Relaxed point defects in ZnO (P63mc)

Each is one defect in a periodic cell, named by the atoms that it adds and removes. Nearby atoms may have rearranged, and its site needn't be the most stable one. Unless it was free, the lattice is the bulk crystal's, which may come from another functional.

One O vacancy (O35Zn36, charge +2), relaxed in r2SCAN:
71
Lattice="9.7044 0 0 4.8522 8.4043 0 0 0 10.4252" pbc="T T T"
O 3.221 1.879 1.961
O 6.484 1.879 1.96
O 8.077 4.647 1.962
O 11.329 4.648 1.963
O 4.851 4.666 1.97
O 6.447 7.471 1.961
O 9.703 7.466 1.981
O 12.961 7.473 1.96
Zn 4.852 0.94 2.582
Zn 3.251 3.74 2.622
Zn 6.447 3.739 2.62
Zn 4.849 6.51 2.621
Zn 8.075 6.529 2.586
Zn 11.331 6.53 2.584
Zn 1.931 0.748 2.757
Zn 7.773 0.75 2.758
Zn 9.702 4.099 2.757
O 1.615 0.934 4.618
O 4.853 0.937 4.551
O 8.093 0.937 4.618
O 3.232 3.732 4.581
O 6.474 3.731 4.58
O 9.704 3.735 4.618
O 4.852 6.541 4.581
O 8.084 6.535 4.556
O 11.325 6.536 4.553
Zn 4.854 4.669 5.212
Zn 9.706 7.472 5.206
Zn 3.269 1.889 5.253
Zn 6.439 1.888 5.254
Zn 9.709 1.871 5.264
Zn 8.051 4.686 5.257
Zn 11.359 4.688 5.255
Zn 6.467 7.431 5.256
Zn 12.943 7.433 5.255
O 3.247 1.872 7.204
O 6.453 1.867 7.206
O 9.705 1.866 7.248
O 4.85 4.666 7.177
O 8.07 4.673 7.209
O 11.333 4.674 7.207
O 6.467 7.45 7.208
O 9.701 7.466 7.174
O 12.933 7.454 7.207
Zn 1.658 0.906 7.772
Zn 4.846 0.914 7.832
Zn 8.046 0.908 7.775
Zn 3.247 3.739 7.828
Zn 6.448 3.734 7.827
Zn 9.702 3.781 7.774
Zn 4.845 6.516 7.828
Zn 8.096 6.538 7.834
Zn 11.304 6.539 7.833
O 1.643 0.923 9.793
O 4.859 0.93 9.806
O 8.083 0.929 9.795
O 3.241 3.737 9.799
O 6.471 3.736 9.798
O 9.711 3.757 9.795
O 4.855 6.535 9.799
O 8.095 6.539 9.808
O 11.322 6.542 9.807
Zn 9.718 1.871 9.951
Zn 3.257 1.882 10.398
Zn 6.464 1.88 10.397
Zn 4.857 4.67 10.418
Zn 8.074 4.675 10.398
Zn 11.346 4.68 10.4
Zn 6.47 7.452 10.398
Zn 9.709 7.473 10.419
Zn 12.948 7.457 10.397

One interstitial O atom (O37Zn36, charge -2), loosely relaxed in r2SCAN:
73
Lattice="9.7044 0 0 4.8522 8.4043 0 0 0 10.4252" pbc="T T T"
Zn 8.101 4.675 0.005
Zn 11.321 4.671 0.005
Zn 9.708 7.465 0.006
Zn 9.707 1.754 0.083
Zn 6.379 7.522 0.082
Zn 13.036 7.525 0.076
O 4.854 8.397 0.969
O 3.222 1.859 1.97
O 6.488 1.859 1.972
O 4.854 4.694 1.972
O 8.094 4.669 1.978
O 11.321 4.668 1.977
O 9.706 7.467 1.978
O 9.706 2.109 2.187
O 6.689 7.347 2.185
O 12.726 7.352 2.187
Zn 1.51 0.868 2.48
Zn 8.2 0.869 2.478
Zn 4.854 6.677 2.47
Zn 4.854 0.926 2.566
Zn 3.233 3.738 2.565
Zn 6.476 3.74 2.563
Zn 9.707 3.883 2.744
Zn 8.221 6.459 2.749
Zn 11.193 6.459 2.743
O 1.63 0.938 4.533
O 8.094 0.941 4.533
O 4.863 6.54 4.527
O 4.86 0.914 4.556
O 3.226 3.748 4.554
O 6.499 3.75 4.552
O 9.716 3.8 4.714
O 8.153 6.506 4.718
O 11.278 6.506 4.714
Zn 3.236 1.867 5.137
Zn 6.486 1.869 5.132
Zn 9.717 1.872 5.114
Zn 4.864 4.684 5.127
Zn 6.484 7.474 5.113
Zn 12.948 7.474 5.109
Zn 8.07 4.652 5.33
Zn 11.362 4.655 5.331
Zn 9.718 7.506 5.33
O 3.263 1.881 7.111
O 6.442 1.883 7.106
O 9.706 1.871 7.105
O 4.854 4.635 7.101
O 6.478 7.464 7.103
O 12.929 7.463 7.099
O 8.087 4.662 7.292
O 11.325 4.662 7.293
O 9.705 7.472 7.293
Zn 1.623 0.932 7.727
Zn 8.078 0.932 7.719
Zn 4.85 6.526 7.716
Zn 4.852 0.966 7.83
Zn 3.267 3.716 7.828
Zn 6.439 3.717 7.828
Zn 9.704 3.674 7.881
Zn 8.04 6.558 7.876
Zn 11.366 6.557 7.877
O 1.722 0.99 9.642
O 7.987 0.995 9.633
O 4.856 6.416 9.629
O 4.857 0.934 9.796
O 3.24 3.735 9.794
O 6.476 3.737 9.794
O 9.709 3.68 9.847
O 8.046 6.563 9.843
O 11.369 6.561 9.844
Zn 3.237 1.867 10.42
Zn 6.477 1.869 10.421
Zn 4.859 4.674 10.422

One interstitial O atom (O37Zn36, charge -1, atomic moments summing to 0.9 μB), relaxed in r2SCAN:
73
Lattice="9.7044 0 0 4.8522 8.4043 0 0 0 10.4252" pbc="T T T"
Zn 3.233 1.86 0.013
Zn 6.461 1.866 0.004
Zn 12.98 7.47 0.015
Zn 9.69 1.758 0.085
Zn 6.389 7.473 0.057
O 14.485 8.291 0.97
O 3.268 1.895 1.987
O 6.503 1.875 1.981
O 4.867 4.726 1.966
O 8.101 4.677 1.975
O 11.331 4.673 1.969
O 9.711 7.486 1.969
O 9.756 2.047 2.123
O 6.683 7.441 2.107
O 12.736 7.401 2.097
Zn 8.183 0.917 2.536
Zn 4.87 6.669 2.493
Zn 1.613 0.937 2.574
Zn 4.879 0.938 2.597
Zn 3.253 3.77 2.587
Zn 6.475 3.754 2.573
Zn 9.714 3.84 2.7
Zn 8.196 6.485 2.697
Zn 11.201 6.471 2.688
O 8.111 0.952 4.55
O 4.872 6.563 4.512
O 4.872 0.932 4.579
O 1.648 0.956 4.578
O 3.24 3.754 4.569
O 6.499 3.753 4.555
O 11.299 6.523 4.647
O 9.72 3.783 4.669
O 8.139 6.524 4.662
Zn 4.875 4.701 5.135
Zn 12.954 7.483 5.129
Zn 3.263 1.886 5.198
Zn 6.497 1.882 5.169
Zn 9.727 1.881 5.181
Zn 6.49 7.484 5.152
Zn 8.085 4.666 5.285
Zn 11.357 4.668 5.287
Zn 9.721 7.502 5.288
O 6.448 1.873 7.14
O 4.851 4.635 7.107
O 6.469 7.466 7.132
O 12.92 7.46 7.108
O 3.244 1.868 7.17
O 9.697 1.854 7.16
O 8.081 4.657 7.253
O 11.32 4.652 7.254
O 9.697 7.468 7.254
Zn 4.839 6.518 7.718
Zn 1.615 0.924 7.787
Zn 4.852 0.949 7.836
Zn 8.065 0.918 7.765
Zn 3.259 3.723 7.83
Zn 6.441 3.72 7.827
Zn 8.049 6.541 7.849
Zn 11.34 6.538 7.837
Zn 9.696 3.689 7.864
O 4.835 6.411 9.639
O 1.678 0.947 9.733
O 7.988 0.953 9.693
O 4.845 0.928 9.804
O 3.229 3.719 9.798
O 6.471 3.727 9.796
O 9.698 3.671 9.835
O 8.043 6.548 9.822
O 11.346 6.539 9.813
Zn 11.311 4.649 10.419
Zn 4.851 4.652 10.414
Zn 8.094 4.663 10.423
Zn 9.696 7.461 10.419

O in place of one Zn atom (O37Zn35, charge -2), loosely relaxed in r2SCAN:
72
Lattice="9.7044 0 0 4.8522 8.4043 0 0 0 10.4252" pbc="T T T"
Zn 4.889 4.673 0.033
Zn 12.956 7.329 0.019
Zn 6.464 1.935 0.077
O 8.486 1.518 0.264
O 3.25 1.876 1.963
O 4.86 4.689 2.006
O 8.073 4.668 1.968
O 11.356 4.706 1.969
O 12.942 7.436 1.972
O 6.466 7.47 1.974
O 9.699 7.465 1.977
O 6.378 1.889 2.062
Zn 8.142 0.988 2.333
Zn 1.658 0.926 2.589
Zn 4.817 0.91 2.638
O 9.769 1.932 2.633
Zn 3.236 3.729 2.59
Zn 6.476 3.741 2.633
Zn 9.725 3.819 2.595
Zn 8.077 6.53 2.579
Zn 4.858 6.56 2.625
Zn 11.318 6.56 2.619
O 8.028 0.898 4.529
O 1.725 0.895 4.615
O 4.848 0.92 4.609
O 3.257 3.738 4.569
O 6.473 3.755 4.605
O 9.715 3.862 4.616
O 4.864 6.537 4.596
O 8.093 6.548 4.56
O 11.318 6.553 4.587
Zn 9.712 1.88 4.883
Zn 6.488 1.859 5.174
Zn 4.856 4.675 5.23
Zn 8.089 4.699 5.238
Zn 11.356 4.687 5.216
Zn 6.489 7.474 5.238
Zn 9.699 7.465 5.247
Zn 12.943 7.497 5.19
Zn 3.26 1.883 5.257
O 9.734 1.882 6.984
O 3.275 1.886 7.212
O 6.475 1.871 7.161
O 4.859 4.673 7.197
O 8.079 4.685 7.192
O 11.37 4.68 7.17
O 6.477 7.457 7.197
O 9.696 7.464 7.221
O 12.941 7.457 7.17
Zn 8.171 0.977 7.671
Zn 1.578 0.975 7.803
Zn 3.242 3.738 7.849
Zn 6.483 3.726 7.809
Zn 9.727 3.685 7.778
Zn 4.856 6.548 7.822
Zn 11.323 6.526 7.84
Zn 4.876 0.937 7.859
Zn 8.074 6.527 7.899
O 7.864 0.65 9.578
O 1.76 0.877 9.69
O 9.74 3.92 9.652
O 4.892 0.95 9.827
O 3.283 3.753 9.819
O 6.463 3.751 9.776
O 4.888 6.511 9.792
O 11.313 6.509 9.801
O 8.076 6.522 9.856
Zn 3.204 1.86 10.399
Zn 8.149 4.584 10.399
Zn 11.305 4.606 10.409
Zn 6.463 7.546 10.409
Zn 9.705 7.468 10.408

O in place of one Zn atom (O37Zn35, charge -1, atomic moments summing to 0.9 μB), loosely relaxed in r2SCAN:
72
Lattice="9.7044 0 0 4.8522 8.4043 0 0 0 10.4252" pbc="T T T"
Zn 4.871 4.688 0.032
Zn 12.963 7.387 0.014
O 8.825 1.698 0.105
Zn 6.336 1.938 0.054
O 3.255 1.881 1.962
O 6.434 1.87 2.002
O 4.859 4.69 2.004
O 8.079 4.659 1.972
O 11.34 4.701 1.963
O 6.473 7.455 1.969
O 9.703 7.465 1.973
O 12.938 7.491 1.965
O 9.731 1.885 2.533
Zn 1.65 0.919 2.562
Zn 4.826 0.915 2.618
Zn 8.081 0.965 2.572
Zn 3.229 3.736 2.593
Zn 6.474 3.74 2.628
Zn 9.719 3.777 2.592
Zn 8.083 6.522 2.587
Zn 4.853 6.567 2.619
Zn 11.322 6.553 2.614
O 1.705 0.897 4.586
O 4.862 0.927 4.587
O 8.035 0.909 4.613
O 3.251 3.746 4.568
O 6.471 3.737 4.599
O 9.725 3.825 4.608
O 4.85 6.541 4.591
O 8.095 6.531 4.562
O 11.332 6.551 4.585
Zn 9.736 1.879 4.963
Zn 3.254 1.882 5.212
Zn 6.463 1.87 5.228
Zn 4.857 4.675 5.216
Zn 8.096 4.677 5.226
Zn 11.35 4.685 5.223
Zn 6.488 7.468 5.21
Zn 9.7 7.465 5.214
Zn 12.943 7.474 5.231
O 9.732 1.867 7.033
O 3.259 1.89 7.171
O 6.465 1.859 7.217
O 4.855 4.669 7.19
O 8.082 4.657 7.188
O 11.353 4.675 7.187
O 6.472 7.444 7.169
O 9.695 7.458 7.19
O 12.938 7.468 7.223
Zn 8.152 0.97 7.661
Zn 1.598 0.947 7.795
Zn 4.824 0.919 7.832
Zn 3.241 3.73 7.84
Zn 6.472 3.736 7.822
Zn 9.724 3.681 7.786
Zn 4.869 6.535 7.822
Zn 11.303 6.523 7.834
Zn 8.074 6.519 7.851
O 1.778 0.838 9.678
O 7.927 0.888 9.726
O 9.73 3.848 9.692
O 4.846 0.914 9.799
O 6.455 3.744 9.795
O 3.274 3.755 9.812
O 4.868 6.535 9.797
O 8.086 6.485 9.814
O 11.334 6.545 9.805
Zn 3.173 1.868 10.401
Zn 8.132 4.588 10.414
Zn 11.311 4.623 10.407
Zn 9.679 7.448 10.412
Zn 6.488 7.513 10.408

O in place of one Zn atom (O37Zn35, charge +1, atomic moments summing to 0.9 μB), loosely relaxed in r2SCAN:
72
Lattice="9.7044 0 0 4.8522 8.4043 0 0 0 10.4252" pbc="T T T"
Zn 11.453 4.649 0.087
Zn 7.978 4.65 0.081
O 9.697 2.19 0.296
O 9.71 2.086 1.84
O 3.246 1.904 1.962
O 6.467 1.902 1.958
O 4.856 4.684 1.956
O 8.055 4.722 2.032
O 11.361 4.722 2.036
O 6.452 7.509 1.956
O 9.708 7.486 1.965
O 12.965 7.508 1.957
Zn 1.653 0.958 2.533
Zn 8.058 0.956 2.536
Zn 4.855 0.947 2.589
Zn 6.446 3.749 2.629
Zn 3.264 3.751 2.634
Zn 4.856 6.542 2.595
Zn 8.073 6.605 2.621
Zn 11.341 6.606 2.622
Zn 9.706 3.946 2.69
O 1.607 0.961 4.499
O 8.117 0.96 4.5
O 4.863 0.939 4.561
O 3.243 3.748 4.6
O 6.481 3.748 4.594
O 9.711 3.763 4.633
O 4.866 6.546 4.564
O 8.096 6.56 4.591
O 11.336 6.558 4.593
Zn 3.241 1.867 5.188
Zn 6.485 1.869 5.186
Zn 9.715 1.867 5.187
Zn 4.865 4.688 5.218
Zn 8.066 4.707 5.237
Zn 11.36 4.705 5.237
Zn 6.471 7.502 5.194
Zn 9.717 7.489 5.229
Zn 12.967 7.497 5.192
O 3.231 1.847 7.154
O 6.477 1.848 7.152
O 9.707 1.811 7.173
O 8.104 4.638 7.238
O 11.31 4.637 7.238
O 4.856 4.656 7.188
O 6.476 7.448 7.161
O 9.708 7.45 7.201
O 12.94 7.445 7.158
Zn 9.707 3.668 7.643
Zn 1.624 0.908 7.826
Zn 4.854 0.926 7.799
Zn 8.08 0.906 7.821
Zn 3.255 3.7 7.8
Zn 6.454 3.7 7.802
Zn 4.854 6.528 7.8
Zn 8.083 6.534 7.828
Zn 11.33 6.533 7.829
O 1.83 0.784 9.718
O 7.883 0.778 9.712
O 4.852 0.895 9.776
O 3.251 3.696 9.775
O 6.468 3.695 9.778
O 8.112 6.446 9.806
O 11.3 6.441 9.806
O 4.856 6.495 9.78
O 9.717 3.533 10.247
Zn 3.253 1.842 10.415
Zn 6.464 1.835 10.408
Zn 4.859 4.637 10.408
Zn 6.466 7.424 10.406
Zn 9.709 7.442 10.41
Zn 12.945 7.422 10.405

Zn in place of one O atom (O35Zn37, charge +2), relaxed in r2SCAN:
72
Lattice="9.7044 0 0 4.8522 8.4043 0 0 0 10.4252" pbc="T T T"
Zn 3.226 1.861 0.048
Zn 6.482 1.861 0.045
Zn 8.061 4.708 0.024
Zn 11.352 4.705 0.016
Zn 6.467 7.424 0.033
Zn 12.948 7.423 0.026
Zn 9.708 7.471 0.021
Zn 9.72 1.235 1.136
O 3.235 1.816 2.023
O 6.477 1.818 2.019
O 4.854 4.643 1.968
O 8.115 4.583 1.99
O 11.297 4.581 1.986
O 9.706 7.422 1.988
O 6.461 7.473 2.019
O 12.95 7.47 2.014
Zn 4.859 0.872 2.632
Zn 9.706 3.589 2.585
Zn 3.257 3.704 2.613
Zn 6.45 3.704 2.613
Zn 4.853 6.481 2.643
Zn 8.103 6.468 2.605
Zn 11.309 6.468 2.597
Zn 1.774 0.851 2.831
Zn 7.96 0.863 2.809
O 4.854 0.901 4.605
O 3.254 3.691 4.576
O 6.451 3.694 4.577
O 9.705 3.673 4.567
O 4.852 6.5 4.606
O 8.085 6.53 4.569
O 11.323 6.529 4.564
O 1.619 0.907 4.74
O 8.088 0.908 4.726
Zn 8.064 4.653 5.121
Zn 11.351 4.653 5.121
Zn 4.853 4.633 5.241
Zn 9.707 7.437 5.232
Zn 3.284 1.867 5.272
Zn 6.43 1.868 5.267
Zn 9.704 1.858 5.302
Zn 6.469 7.39 5.262
Zn 12.94 7.394 5.256
O 8.002 4.708 7.101
O 11.401 4.706 7.101
O 3.24 1.85 7.25
O 6.456 1.848 7.247
O 4.849 4.632 7.209
O 6.444 7.437 7.237
O 12.958 7.436 7.231
O 9.701 7.451 7.21
O 9.704 1.911 7.347
Zn 9.702 4.013 7.576
Zn 1.694 0.854 7.783
Zn 8.006 0.854 7.778
Zn 3.233 3.727 7.839
Zn 6.464 3.726 7.837
Zn 8.082 6.532 7.839
Zn 11.319 6.532 7.837
Zn 4.847 0.899 7.875
Zn 4.846 6.471 7.854
Zn 9.694 2.167 9.359
O 9.703 4.011 9.619
O 4.852 0.943 9.847
O 3.215 3.709 9.812
O 6.496 3.71 9.811
O 4.856 6.512 9.83
O 8.074 6.574 9.809
O 11.338 6.572 9.807
O 1.475 0.982 9.94
O 8.22 0.975 9.924
Zn 4.856 4.624 10.421

Zn in place of one O atom (O35Zn37, charge +4), relaxed in r2SCAN:
72
Lattice="9.7044 0 0 4.8522 8.4043 0 0 0 10.4252" pbc="T T T"
Zn 3.222 1.845 0.006
Zn 6.491 1.844 0.007
Zn 4.858 4.603 0.01
Zn 9.712 7.495 0.028
Zn 9.708 0.191 0.908
O 6.318 7.603 1.925
O 13.09 7.599 1.925
O 3.203 1.873 1.982
O 6.503 1.874 1.983
O 4.852 4.652 1.976
O 8.06 4.712 1.97
O 11.342 4.708 1.97
O 9.704 7.503 1.997
Zn 4.853 0.98 2.614
Zn 3.241 3.737 2.626
Zn 6.458 3.736 2.628
Zn 8.055 6.589 2.562
Zn 11.351 6.586 2.562
Zn 4.848 6.412 2.734
Zn 9.699 4.165 2.762
Zn 1.989 0.789 2.919
Zn 7.712 0.786 2.919
O 8.056 6.589 4.518
O 11.358 6.588 4.516
O 4.857 0.973 4.575
O 3.243 3.727 4.577
O 6.465 3.726 4.58
O 9.706 3.757 4.62
O 1.607 0.943 4.747
O 8.101 0.941 4.746
O 4.855 6.528 4.654
Zn 8.03 4.721 5.186
Zn 11.385 4.722 5.187
Zn 9.709 7.496 5.157
Zn 3.29 1.917 5.314
Zn 6.425 1.916 5.319
Zn 9.706 1.925 5.324
Zn 4.854 4.634 5.258
Zn 6.463 7.427 5.322
Zn 12.952 7.426 5.323
O 8.031 4.681 7.136
O 11.371 4.678 7.136
O 9.701 7.49 7.123
O 4.851 4.629 7.219
O 3.236 1.856 7.269
O 6.464 1.853 7.274
O 6.463 7.425 7.287
O 12.943 7.42 7.288
O 9.7 1.881 7.384
Zn 9.7 3.912 7.663
Zn 1.68 0.87 7.763
Zn 8.02 0.864 7.769
Zn 3.232 3.734 7.847
Zn 6.467 3.732 7.848
Zn 4.853 6.458 7.838
Zn 8.144 6.518 7.766
Zn 11.256 6.517 7.766
Zn 4.847 0.905 7.863
Zn 9.706 2.048 9.561
O 9.704 3.88 9.694
O 8.206 6.472 9.749
O 11.213 6.47 9.748
O 4.856 0.936 9.837
O 3.225 3.701 9.819
O 6.487 3.699 9.82
O 4.859 6.536 9.865
O 1.498 0.861 9.963
O 8.213 0.858 9.969
Zn 6.62 7.283 10.224
Zn 12.799 7.277 10.227
Zn 8.077 4.635 10.422
Zn 11.336 4.631 10.421
